Relaxed surfaces of Cs2AgNbS4 (Fddd)

Miller indices refer to the conventional cell with roughly a = 6.0 Å, b = 13.9 Å, c = 24.1 Å. A slab's termination, or an adsorbate's site, needn't be the most stable one. Unless it was free, the lattice is the bulk crystal's, which may come from another functional.

A (001) slab (2 Ag, 4 Cs, 2 Nb and 8 S atoms), relaxed in r2SCAN+rVV10:
16
Lattice="5.9353 0 0 2.9677 7.012 0 0 0 25.9055" pbc="T T F"
Cs 2.226 1.753 8.245
S 5.014 3.894 8.563
S 8.34 6.624 8.563
Nb 3.71 5.259 9.864
Ag 6.677 5.259 9.916
S 2.431 3.897 11.209
S 4.988 6.621 11.209
Cs 5.193 1.753 11.649
Cs 3.71 5.259 14.257
S 3.915 0.391 14.696
S 6.472 3.115 14.696
Ag 2.226 1.753 15.989
Nb 5.193 1.753 16.042
S 0.563 0.388 17.342
S 3.889 3.118 17.342
Cs 6.677 5.259 17.66

A (011) slab (4 Ag, 8 Cs, 4 Nb and 16 S atoms), relaxed in r2SCAN+rVV10:
32
Lattice="5.9353 0 0 0 14.0662 0 0 0 26.8281" pbc="T T F"
Cs 5.546 5.743 8.379
Cs 3.357 12.776 8.379
S 3.829 2.538 8.536
S 5.074 9.571 8.536
S 0.422 0.068 9.742
S 2.546 7.101 9.742
Ag 2.122 1.895 10.307
Nb 5.095 1.896 10.327
Ag 0.845 8.928 10.307
Nb 3.808 8.929 10.327
S 0.462 3.672 11.004
S 2.506 10.705 11.004
S 3.797 1.293 12.121
S 5.106 8.326 12.121
Cs 3.555 5.092 12.541
Cs 5.348 12.125 12.541
Cs 0.587 2.026 14.287
Cs 2.38 9.059 14.287
S 0.829 5.825 14.707
S 2.139 12.858 14.707
S 3.43 3.446 15.824
S 5.473 10.479 15.824
Nb 2.127 5.222 16.501
Ag 5.09 5.222 16.521
Nb 0.841 12.255 16.501
Ag 3.813 12.256 16.521
S 5.513 0.017 17.086
S 3.39 7.05 17.086
S 0.861 4.58 18.292
S 2.107 11.613 18.292
Cs 2.579 1.375 18.449
Cs 0.389 8.408 18.449

A (012) slab (6 Ag, 12 Cs, 6 Nb and 24 S atoms), relaxed in r2SCAN+rVV10 with the first 22 atoms held:
48
Lattice="5.9353 0 0 2.9677 18.5839 0 0 0 31.6687" pbc="T T F"
S 2.42 14.784 12.501
S 3.904 9.887 12.791
Cs 2.226 1.866 13.39
Cs 3.71 6.263 13.677
S 4.999 16.826 14.277
S 6.483 11.929 14.566
Ag 2.226 10.033 14.684
Nb 5.193 10.033 14.684
S 6.483 8.138 14.802
S 4.999 3.24 15.091
Cs 3.71 13.804 15.691
Cs 8.161 18.2 15.978
S 3.904 10.18 16.577
S 2.42 5.282 16.867
Ag 0.742 3.387 16.985
Nb 3.71 3.387 16.985
S 2.42 1.492 17.102
S 6.872 15.178 17.392
Cs 5.193 7.158 17.991
Cs 6.677 11.554 18.278
S 4.999 3.534 18.878
S 3.515 17.22 19.167
S 0.885 4.541 8.29
Cs 0.422 1.078 9.157
Nb 2.195 4.671 10.127
S 3.515 6.561 10.08
Ag 5.149 4.613 10.184
S 3.431 2.735 10.259
S 4.956 16.623 10.482
Cs 6.554 8.201 11.096
Cs 5.392 13.134 11.524
S 0.924 4.822 12.06
S 5.362 0.01 12.342
Nb 3.692 16.702 12.383
Ag 6.663 16.702 12.36
S 3.541 13.411 19.327
Ag 5.208 15.302 19.309
Nb 8.179 15.302 19.286
S 2.043 8.598 19.609
Cs 3.511 0.287 20.145
Cs 2.349 5.22 20.573
S 6.915 15.382 21.186
S 5.472 10.686 21.41
Nb 6.708 8.75 21.542
Ag 3.754 8.808 21.485
S 5.388 6.859 21.588
Cs 2.546 12.342 22.511
S 2.083 8.879 23.379

A (013) slab (6 Ag, 12 Cs, 6 Nb and 24 S atoms), relaxed in r2SCAN+rVV10:
48
Lattice="5.9353 0 0 0 24.3146 0 0 0 27.0756" pbc="T T F"
S 3.848 5.605 8.252
S 2.088 17.763 8.252
S 0.521 7.949 9.617
S 5.414 20.106 9.617
Cs 3.372 2.482 9.886
Cs 2.563 14.639 9.886
Nb 5.146 6.1 10.035
Nb 0.789 18.258 10.035
Ag 2.162 6.068 10.074
Ag 3.773 18.225 10.074
Cs 3.539 9.746 10.234
Cs 2.396 21.904 10.234
S 0.454 4.236 10.57
S 5.482 16.393 10.57
S 1.017 11.866 11.651
S 4.919 24.023 11.651
S 3.865 6.612 11.89
S 2.07 18.769 11.89
Cs 0.757 8.212 13.24
Cs 5.179 20.37 13.24
S 2.35 1.887 13.257
S 3.586 14.044 13.257
Ag 0.666 0.012 13.538
Nb 3.638 0.012 13.538
Nb 2.297 12.17 13.538
Ag 5.27 12.17 13.538
Cs 5.179 3.969 13.835
S 3.586 10.295 13.819
Cs 0.757 16.127 13.835
S 2.35 22.452 13.819
S 2.07 5.57 15.186
S 3.865 17.727 15.186
S 4.919 0.316 15.425
S 1.017 12.473 15.425
S 5.482 7.946 16.506
S 0.454 20.103 16.506
Cs 2.396 2.435 16.841
Cs 3.539 14.593 16.841
Nb 0.789 6.081 17.04
Ag 3.773 6.114 17.001
Nb 5.146 18.239 17.04
Ag 2.162 18.271 17.001
Cs 2.563 9.7 17.19
Cs 3.372 21.857 17.19
S 5.414 4.233 17.459
S 0.521 16.39 17.459
S 2.088 6.577 18.823
S 3.848 18.734 18.823

A (001) slab (4 Ag, 8 Cs, 4 Nb and 16 S atoms), relaxed in r2SCAN+rVV10 with the first 16 atoms held:
32
Lattice="5.9353 0 0 2.9677 7.012 0 0 0 38.0995" pbc="T T F"
Cs 3.71 5.259 14.287
S 3.904 0.4 14.669
S 6.483 3.106 14.669
Ag 2.226 1.753 16.001
Nb 5.193 1.753 16.001
S 0.547 0.4 17.334
S 3.904 3.106 17.334
Cs 6.677 5.259 17.716
Cs 5.193 1.753 20.384
S 2.031 3.906 20.766
S 5.388 6.612 20.766
Ag 3.71 5.259 22.098
Nb 6.677 5.259 22.098
S 5.388 3.906 23.431
S 7.967 6.612 23.431
Cs 2.226 1.753 23.812
Cs 2.226 1.753 8.259
S 5.015 3.895 8.577
S 8.34 6.623 8.577
Nb 3.71 5.259 9.879
Ag 6.677 5.259 9.929
S 2.432 3.899 11.226
S 4.987 6.619 11.226
Cs 5.193 1.753 11.634
Cs 6.677 5.259 26.466
S 0.948 0.393 26.873
S 3.504 3.113 26.873
Nb 2.226 1.753 28.221
Ag 5.193 1.753 28.171
S 3.531 0.389 29.522
S 6.856 3.117 29.522
Cs 3.71 5.259 29.84
